Relaxed point defects in Bi3SbS6 (P21/m)

Each is one defect in a periodic cell, named by the atoms that it adds and removes. Nearby atoms may have rearranged, and its site needn't be the most stable one. Unless it was free, the lattice is the bulk crystal's, which may come from another functional.

One S vacancy (Bi18S35Sb6), relaxed in r2SCAN+D4:
59
Lattice="0.0494 0 11.1228 11.4048 0 0.1119 11.4542 11.8867 11.2347" pbc="T T T"
S 2.476 0.969 2.125
Bi 6.079 1.107 2.355
Bi 11.706 0.977 3.763
S 5.043 3.004 4.239
Sb 7.413 2.644 4.786
S 12.865 2.962 5.056
Sb 3.999 1.028 6.2
Sb 15.425 5.059 6.193
S 9.981 0.972 6.251
S 9.994 4.944 6.272
S 6.306 0.985 7.052
S 6.285 4.955 7.055
Bi 11.202 2.938 7.52
Bi 11.205 6.907 7.579
S 3.375 2.956 7.779
S 14.843 7.057 7.862
S 8.99 2.962 9.086
S 8.984 6.926 9.101
Bi 5.669 2.887 9.227
Bi 17.134 6.899 9.446
S 12.031 0.984 9.778
S 12.019 4.948 9.778
S 12.019 8.905 9.786
S 4.425 0.974 10.561
S 15.791 4.973 10.592
S 15.848 8.931 10.676
Bi 9.665 0.989 10.838
Bi 9.642 4.935 10.881
Bi 9.658 8.936 10.892
Bi 13.256 2.935 11.582
Bi 13.247 6.912 11.566
Bi 13.277 10.873 11.58
S 7.142 3.011 11.843
S 7.136 6.914 11.87
S 18.624 10.899 12.1
S 10.892 2.96 12.665
S 10.892 6.921 12.676
S 10.899 10.876 12.66
Bi 5.79 4.946 13.038
Bi 17.272 8.959 13.243
S 13.91 4.937 13.354
S 13.916 8.901 13.366
S 8.093 4.818 14.576
S 19.524 8.716 14.79
Bi 11.693 4.947 14.906
Bi 11.696 8.901 14.883
S 16.615 6.829 15.525
S 16.711 10.882 15.462
S 12.905 6.925 16.189
S 12.929 10.873 16.184
Sb 7.513 6.595 16.331
Sb 18.918 10.458 16.513
Sb 15.429 8.974 17.346
S 10.043 8.92 17.404
S 17.814 8.923 18.194
Bi 11.274 10.897 18.645
S 14.884 10.858 19.025
S 20.453 10.89 20.324
Bi 17.167 10.944 20.606
